Relaxed structures: Pnma BaCl2(001) on Pnma SrCaGe(001)

1 cell of BaCl2(001) on 1 of SrCaGe(001), with [010] along [010]; the film is strained by +4.6% and +3.4% in the plane and −3.3% along its normal. The learned potential PET-MAD placed the film on the substrate, for up to three pairs of terminations. DFT then relaxed up to 6 Å on each side of the interface, with the rest of the substrate held and the rest of the film rigid, and the same atoms of each slab alone.

The interface (8 Ba, 10 Ca, 16 Cl, 10 Ge and 10 Sr atoms), relaxed in r2SCAN+rVV10:
54
Lattice="4.9227 0 0 0 8.089 0 0 0 53.76" pbc="T T F"
Sr 3.694 3.718 6.923
Ca 1.225 7.097 7.74
Ge 1.229 1.967 7.757
Ca 3.692 1.132 9.224
Ge 3.687 6.144 9.359
Sr 1.23 3.943 10.156
Sr 1.232 7.968 11.427
Ge 3.692 2.159 12.114
Ca 3.692 5.239 12.404
Ca 1.231 2.85 13.757
Ge 1.231 5.931 14.048
Sr 3.692 0.174 14.712
Sr 3.692 4.219 16.007
Ge 1.231 1.886 16.672
Ca 1.231 6.894 16.962
Ca 3.692 1.195 18.315
Ge 3.692 6.203 18.605
Sr 1.231 3.87 19.27
Sr 1.231 7.915 20.565
Ge 3.692 2.159 21.229
Ca 3.692 5.239 21.52
Ca 1.231 2.85 22.873
Ge 1.231 5.931 23.163
Sr 3.692 0.144 23.809
Sr 3.694 4.239 25.121
Ge 1.217 1.921 25.821
Ca 1.226 6.935 26.123
Ca 3.672 1.074 27.362
Ge 3.691 6.183 27.704
Sr 1.255 4.047 28.334
Cl 3.561 1.967 29.945
Ba 1.133 7.646 30.403
Cl 1.132 4.582 31.102
Cl 3.592 6.865 32.176
Ba 3.594 3.704 32.687
Cl 1.122 1.472 33.054
Cl 1.119 5.495 34.634
Ba 3.582 7.707 35.121
Cl 3.578 2.767 35.545
Cl 1.12 0.529 36.772
Ba 1.118 3.681 37.191
Cl 3.58 5.928 37.71
Cl 3.58 1.886 39.16
Ba 1.116 7.728 39.681
Cl 1.12 4.577 40.099
Cl 3.578 6.815 41.325
Ba 3.581 3.666 41.748
Cl 1.119 1.465 42.264
Cl 1.11 5.476 43.669
Ba 3.565 7.645 44.382
Cl 3.571 2.648 44.611
Cl 1.108 0.528 46.099
Ba 1.107 3.668 46.088
Cl 3.572 5.427 46.768

The strained slab of Pnma BaCl2(001) alone (8 Ba and 16 Cl atoms), relaxed in r2SCAN+rVV10:
24
Lattice="4.9227 0 0 0 8.089 0 0 0 30.24" pbc="T T F"
Cl 3.57 1.338 6.785
Cl 1.102 4.529 7.461
Ba 1.106 7.668 7.471
Cl 3.567 6.646 8.944
Ba 3.562 3.549 9.166
Cl 1.103 1.393 9.889
Cl 1.113 5.478 11.296
Ba 3.576 7.671 11.808
Cl 3.572 2.731 12.232
Cl 1.114 0.493 13.459
Ba 1.111 3.645 13.878
Cl 3.574 5.892 14.397
Cl 3.574 1.85 15.847
Ba 1.11 7.692 16.368
Cl 1.114 4.541 16.785
Cl 3.572 6.779 18.012
Ba 3.575 3.63 18.435
Cl 1.113 1.429 18.952
Cl 1.104 5.44 20.355
Ba 3.559 7.609 21.069
Cl 3.565 2.612 21.298
Cl 1.102 0.492 22.786
Ba 1.101 3.631 22.775
Cl 3.566 5.391 23.455
